Relaxed surfaces of ThSe3 (P21/m)

Miller indices refer to the conventional cell with roughly a = 5.8 Å, b = 4.2 Å, c = 9.7 Å, beta = 97.2°. A slab's termination, or an adsorbate's site, needn't be the most stable one. Unless it was free, the lattice is the bulk crystal's, which may come from another functional.

A (001) slab (12 Se and 4 Th atoms), relaxed in r2SCAN+rVV10:
16
Lattice="4.2392 0 0 0 5.746 0 0 0 31.7254" pbc="T T F"
Se 3.179 0.858 7.846
Se 3.179 3.235 7.836
Th 1.06 2.055 9.56
Se 1.06 4.927 10.5
Se 3.179 2.06 11.66
Th 3.179 4.93 12.599
Se 1.06 0.417 14.269
Se 1.06 3.789 14.367
Se 3.179 1.957 17.358
Se 3.179 5.329 17.457
Th 1.06 0.816 19.126
Se 1.06 3.686 20.066
Se 3.179 0.819 21.225
Th 3.179 3.691 22.166
Se 1.06 2.511 23.89
Se 1.06 4.888 23.879
